Relaxed point defects in Hf3Te4Rh4 (P-43m)

Each is one defect in a periodic cell, named by the atoms that it adds and removes. Nearby atoms may have rearranged, and its site needn't be the most stable one. Unless it was free, the lattice is the bulk crystal's, which may come from another functional.

One interstitial He atom (HeHf6Rh8Te8), relaxed in r2SCAN with the lattice free:
23
Lattice="-6.268 -6.268 0 -0.0022 6.2702 6.2702 12.5381 12.5337 -12.5381" pbc="T T T"
Rh 7.899 7.944 -10.859
Rh 10.859 10.904 -10.859
Te 6.245 6.29 -9.396
Te 9.38 9.424 -9.38
Rh 7.9 10.903 -7.9
Rh 10.852 14.22 -7.906
Hf 3.111 3.157 -6.244
He 6.247 6.289 -6.247
Te 6.244 9.438 -6.244
Te 9.365 12.56 -6.244
Rh 1.638 1.684 -4.584
Rh 4.584 4.63 -4.584
Te -0.024 0.024 -3.097
Te 3.111 3.157 -3.111
Hf 3.11 6.291 -3.11
Hf 6.245 9.426 -3.11
Rh 1.638 4.629 -1.638
Rh 4.589 7.947 -1.629
Hf -3.158 -3.11 0.023
Te -0.025 3.142 0.025
Te 3.126 6.293 0.025
Hf -3.159 0.026 3.159
Hf -0.026 3.159 3.159
